Relaxed crystal structures

SnW2O8 (P2/c), relaxed in HSE06:
{"group": "P2/c", "cell": {"a": 4.951, "b": 5.817, "c": 10.586, "beta": 117.25}, "sites": [["Sn", "2e", 0, 0.1707, 0.25], ["W", "4g", 0.2228, 0.3229, 0.985], ["O", "4g", 0.1652, 0.3923, 0.6107], ["O", "4g", 0.22, 0.1609, 0.1297], ["O", "4g", 0.253, 0.1004, 0.878], ["O", "4g", 0.3197, 0.3959, 0.3955]]}

HfW2O8 (P213), relaxed in HSE06:
{"group": "P2_13", "cell": {"a": 9.175}, "sites": [["Hf", "4a", 0.2512, 0.2512, 0.2512], ["W", "4a", 0.5921, 0.5921, 0.5921], ["W", "4a", 0.8517, 0.8517, 0.8517], ["O", "4a", 0.4851, 0.4851, 0.4851], ["O", "4a", 0.7431, 0.7431, 0.7431], ["O", "12b", 0.0379, 0.8075, 0.8186], ["O", "12b", 0.044, 0.303, 0.1883]]}
